Relaxed structures from a DFT study of gaseous GaI2; name: gallium diiodide

They can include metastable forms and fragments. An ion may have rearranged or come apart. Learned potentials proposed many of the starting structures.

The neutral form of GaI2 (1 Ga and 2 I atoms, doublet), relaxed in ωB97X-D3(BJ):
3
pbc="F F F"
Ga 0.346 0.701 0.287
I -1.982 0.1 0.935
I 1.636 -0.801 -1.221

The cation of GaI2 (1 Ga and 2 I atoms, charge +1, singlet), relaxed in ωB97X-D3(BJ):
3
pbc="F F F"
Ga 0 -0.002 0.001
I -1.919 0.567 1.224
I 1.92 -0.565 -1.224

The anion of GaI2 (1 Ga and 2 I atoms, charge -1, singlet), relaxed in ωB97X-D3(BJ):
3
pbc="F F F"
Ga 0.458 1.028 0.357
I -1.97 -0.098 0.855
I 1.512 -0.93 -1.212
